Relaxed surfaces of AlBi2Cs2 (Pnma)

Miller indices refer to the conventional cell with roughly a = 18.3 Å, b = 11.3 Å, c = 8.6 Å. A slab's termination, or an adsorbate's site, needn't be the most stable one. Unless it was free, the lattice is the bulk crystal's, which may come from another functional.

A (100) slab (8 Al, 16 Bi and 16 Cs atoms), relaxed in r2SCAN+rVV10:
40
Lattice="8.6109 0 0 0 11.3286 0 0 0 33.6508" pbc="T T F"
Bi 0.439 2.832 8.441
Bi 6 2.832 8.395
Cs 3.225 5.717 9.707
Cs 3.225 11.276 9.707
Cs 7.476 6.061 9.987
Cs 7.476 10.932 9.987
Al 5.528 2.832 11.026
Al 0.893 2.832 11.078
Bi 1.174 8.496 11.745
Bi 5.37 8.496 12.131
Bi 3.236 2.832 12.44
Bi 7.486 2.832 12.82
Al 7.732 8.496 13.463
Al 3.099 8.496 13.557
Cs 5.333 0.305 14.719
Cs 5.333 5.359 14.719
Cs 1.156 0.616 14.837
Cs 1.156 5.048 14.837
Bi 8.15 8.496 16.124
Bi 2.631 8.496 16.201
Bi 6.937 2.832 17.45
Bi 3.845 2.832 17.527
Cs 5.462 6.28 18.814
Cs 5.462 10.713 18.814
Cs 1.027 5.969 18.932
Cs 1.027 11.024 18.932
Al 7.404 2.832 20.094
Al 3.426 2.832 20.188
Bi 3.18 8.496 20.83
Bi 7.541 8.496 21.211
Bi 1.064 2.832 21.52
Bi 5.479 2.832 21.905
Al 1.223 8.496 22.624
Al 5.199 8.496 22.572
Cs 3.17 0.397 23.664
Cs 3.17 5.268 23.664
Cs 7.53 0.053 23.944
Cs 7.53 5.611 23.944
Bi 4.745 8.496 25.21
Bi 1.694 8.496 25.256

A (210) slab (16 Al, 32 Bi and 32 Cs atoms), relaxed in r2SCAN+rVV10:
80
Lattice="8.6109 0 0 0 29.1176 0 0 0 28.157" pbc="T T F"
Bi 3.217 12.398 8.192
Bi 1.089 26.957 8.192
Cs 7.525 1.063 8.406
Cs 3.23 1.214 8.38
Cs 5.391 15.622 8.406
Cs 1.076 15.773 8.38
Cs 3.228 8.055 8.585
Cs 1.077 22.614 8.585
Bi 7.549 12.406 8.74
Bi 5.367 26.965 8.74
Cs 7.537 8.463 8.966
Cs 5.38 23.022 8.966
Bi 0.452 4.799 9.124
Bi 5.992 4.805 9.095
Bi 3.854 19.358 9.124
Bi 6.924 19.363 9.095
Al 1.267 11.538 9.777
Al 5.198 11.563 9.763
Al 3.038 26.097 9.777
Al 7.718 26.122 9.763
Al 0.919 3.174 11.202
Al 5.511 3.175 11.167
Al 3.387 17.733 11.202
Al 7.405 17.734 11.167
Bi 1.687 9.842 11.842
Bi 4.782 9.863 11.831
Bi 2.618 24.401 11.842
Bi 8.134 24.422 11.831
Bi 3.227 2.202 12.204
Bi 1.078 16.761 12.204
Bi 7.504 2.034 12.504
Cs 3.274 6.222 12.516
Bi 5.412 16.593 12.504
Cs 1.031 20.781 12.516
Cs 7.472 6.392 12.589
Cs 7.57 13.325 12.622
Cs 5.444 20.951 12.589
Cs 5.346 27.884 12.622
Cs 3.187 13.457 12.854
Cs 1.119 28.015 12.854
Cs 7.492 9.917 15.303
Cs 5.424 24.476 15.303
Cs 3.264 10.049 15.535
Cs 1.041 24.608 15.535
Cs 1.139 2.423 15.568
Cs 5.337 2.593 15.641
Cs 3.167 16.982 15.568
Cs 7.579 17.152 15.641
Bi 1.107 6.781 15.653
Bi 3.199 21.34 15.653
Bi 5.383 6.613 15.953
Bi 7.533 21.172 15.953
Bi 0.477 13.511 16.326
Bi 5.993 13.532 16.315
Bi 3.829 28.07 16.326
Bi 6.923 28.091 16.315
Al 3.1 5.64 16.99
Al 7.692 5.641 16.955
Al 1.206 20.199 16.99
Al 5.224 20.2 16.955
Al 0.892 11.811 18.394
Al 5.573 11.836 18.38
Al 3.413 26.37 18.394
Al 7.344 26.395 18.38
Bi 8.159 4.016 19.033
Bi 4.757 18.575 19.033
Bi 2.619 4.01 19.062
Bi 1.687 18.569 19.062
Cs 1.074 0.352 19.191
Cs 3.231 14.911 19.191
Bi 3.244 10.968 19.417
Bi 1.062 25.526 19.417
Cs 5.383 0.76 19.572
Cs 7.534 15.319 19.572
Cs 5.381 7.601 19.777
Cs 1.086 7.752 19.751
Cs 7.535 22.16 19.777
Cs 3.219 22.311 19.751
Bi 7.522 10.976 19.965
Bi 5.394 25.535 19.965

A (310) slab (16 Al, 32 Bi and 32 Cs atoms), relaxed in r2SCAN+rVV10 with the first 36 atoms held:
80
Lattice="8.6109 0 0 0 38.5943 0 0 0 29.4243" pbc="T T F"
Cs 3.176 17.58 12.615
Cs 7.566 17.85 12.621
Bi 2.632 34.175 12.922
Bi 8.149 34.186 12.902
Cs 5.351 37.777 12.959
Cs 1.129 37.93 13.182
Al 1.219 21.117 13.28
Al 5.222 21.129 13.258
Al 3.389 27.441 13.482
Al 7.392 27.453 13.46
Cs 7.481 10.64 13.558
Cs 3.26 10.793 13.781
Bi 0.462 14.385 13.838
Bi 5.979 14.395 13.818
Cs 1.045 30.72 14.12
Cs 5.435 30.99 14.125
Bi 1.101 7.638 14.423
Bi 5.379 7.475 14.724
Bi 1.074 26.786 14.7
Bi 5.406 26.623 15.002
Cs 1.129 3.271 15.299
Cs 5.351 3.541 15.305
Bi 1.673 19.866 15.606
Bi 4.767 19.876 15.586
Cs 7.566 23.468 15.643
Al 7.694 6.82 15.942
Cs 3.176 23.621 15.866
Al 3.086 6.808 15.964
Al 5.524 13.144 16.144
Al 0.917 13.132 16.166
Cs 5.435 34.925 16.243
Bi 3.843 0.075 16.522
Bi 6.938 0.086 16.503
Cs 1.045 35.079 16.465
Cs 3.26 16.411 16.804
Cs 7.481 16.681 16.809
Cs 7.521 0.514 8.369
Cs 3.219 0.792 8.423
Bi 0.432 4.222 8.545
Bi 5.997 4.218 8.517
Bi 1.104 35.952 8.829
Bi 5.374 36.059 9.354
Cs 1.086 31.9 9.982
Cs 5.385 32.269 10.287
Al 7.727 35.447 10.537
Al 3.052 35.427 10.559
Al 5.521 2.993 10.834
Al 0.898 2.993 10.867
Cs 3.194 6.15 11.032
Cs 5.392 24.87 11.069
Cs 1.073 25.086 11.082
Bi 3.85 28.621 11.127
Bi 6.92 28.622 11.104
Cs 7.467 6.232 11.596
Bi 3.202 21.736 11.615
Bi 3.225 2.411 12.124
Bi 7.539 21.811 12.071
Bi 7.498 2.247 12.449
Bi 3.193 32.014 16.975
Bi 7.53 31.85 17.3
Bi 3.234 12.45 17.353
Bi 7.507 12.525 17.809
Cs 3.162 28.029 17.828
Bi 2.614 5.639 18.32
Bi 8.155 5.64 18.298
Cs 5.379 9.175 18.342
Cs 1.087 9.391 18.355
Cs 7.499 28.111 18.392
Al 1.216 31.268 18.59
Al 5.204 31.268 18.557
Al 3.422 37.408 18.887
Al 7.357 37.428 18.865
Cs 1.079 1.992 19.137
Cs 5.391 2.361 19.442
Bi 1.069 36.797 20.071
Bi 5.409 36.903 20.596
Bi 1.692 30.043 20.907
Bi 4.737 30.039 20.879
Cs 7.524 33.469 21.001
Cs 3.216 33.747 21.055

A (110) slab (16 Al, 32 Bi and 32 Cs atoms), relaxed in r2SCAN+rVV10 with the first 60 atoms held:
80
Lattice="8.6109 0 0 0 21.5133 0 0 0 38.8277" pbc="T T F"
Bi 0.462 20.474 12.471
Bi 5.979 20.493 12.459
Cs 3.176 2.34 13.005
Cs 7.566 2.572 13.145
Cs 5.351 13.705 13.753
Al 5.524 18.248 13.85
Al 0.917 18.227 13.863
Cs 1.129 13.727 14.022
Bi 3.205 6.562 14.425
Bi 7.537 6.271 14.606
Bi 3.232 17.051 14.591
Bi 7.51 16.76 14.772
Cs 5.435 9.595 15.175
Al 1.219 5.074 15.347
Al 5.222 5.095 15.334
Cs 1.045 9.617 15.444
Cs 3.26 20.75 16.052
Cs 7.481 20.981 16.192
Bi 1.673 2.828 16.738
Bi 4.767 2.847 16.726
Bi 3.843 12.7 17.286
Bi 6.938 12.719 17.274
Cs 1.129 16.08 17.821
Cs 5.351 16.311 17.961
Cs 7.566 5.931 18.568
Al 3.389 10.453 18.678
Al 7.392 10.474 18.665
Cs 3.176 5.953 18.838
Bi 1.101 20.301 19.241
Bi 1.074 9.277 19.407
Bi 5.379 20.01 19.421
Bi 5.406 8.986 19.587
Cs 7.481 1.821 19.99
Al 7.694 18.835 20.149
Al 3.086 18.813 20.163
Cs 3.26 1.843 20.26
Cs 1.045 12.976 20.867
Cs 5.435 13.208 21.007
Bi 8.149 16.587 21.542
Bi 2.632 16.568 21.553
Bi 0.462 4.926 22.101
Bi 5.979 4.946 22.09
Cs 3.176 8.306 22.636
Cs 7.566 8.537 22.776
Cs 5.351 19.67 23.384
Al 0.917 2.679 23.494
Al 5.524 2.7 23.481
Cs 1.129 19.692 23.653
Bi 3.205 12.527 24.056
Bi 3.232 1.503 24.222
Bi 7.537 12.236 24.236
Bi 7.51 1.212 24.402
Cs 5.435 15.56 24.805
Al 1.219 11.039 24.978
Al 5.222 11.061 24.965
Cs 1.045 15.583 25.075
Cs 3.26 5.202 25.682
Cs 7.481 5.434 25.822
Bi 1.673 8.794 26.369
Bi 4.767 8.813 26.357
Cs 1.012 11.053 8.189
Bi 5.359 14.215 9.691
Bi 1.112 14.584 9.657
Cs 7.438 17.376 10.456
Al 3.118 13.082 10.577
Al 7.648 13.167 10.583
Cs 3.275 17.54 10.627
Cs 0.913 7.4 11.513
Bi 2.596 10.778 11.878
Bi 8.114 10.855 11.896
Bi 3.808 18.432 26.932
Bi 6.901 18.509 26.949
Cs 5.218 0.374 27.314
Cs 7.581 11.747 28.201
Al 3.342 16.12 28.245
Al 7.423 16.205 28.251
Cs 3.132 11.912 28.371
Bi 1.054 15.072 29.137
Bi 5.418 14.703 29.17
Cs 5.317 18.234 30.639
